Relaxed surfaces of PbSr3Se4 (I4/mmm)

Miller indices refer to the conventional cell with roughly a = 6.2 Å, c = 12.4 Å. A slab's termination, or an adsorbate's site, needn't be the most stable one. Unless it was free, the lattice is the bulk crystal's, which may come from another functional.

A (001) slab (3 Pb, 12 Se and 9 Sr atoms), relaxed in r2SCAN+rVV10 with the first 8 atoms held:
24
Lattice="6.2157 0 0 0 6.2157 0 0 0 30.9672" pbc="T T F"
Se 0 0 13.927
Sr 3.108 0 13.927
Sr 0 3.108 13.927
Se 3.108 3.108 13.928
Pb 0 0 17.041
Se 3.108 0 17.041
Se 0 3.108 17.041
Sr 3.108 3.108 17.041
Se 0 0 7.666
Se 3.108 3.108 7.656
Sr 3.108 0 7.771
Sr 0 3.108 7.771
Pb 3.108 3.108 10.739
Sr 0 0 10.802
Se 3.108 0 10.801
Se 0 3.108 10.801
Se 0 0 20.141
Sr 3.108 0 20.178
Sr 0 3.108 20.178
Se 3.108 3.108 20.168
Pb 3.108 3.108 23.093
Sr 0 0 23.24
Se 3.108 0 23.237
Se 0 3.108 23.237
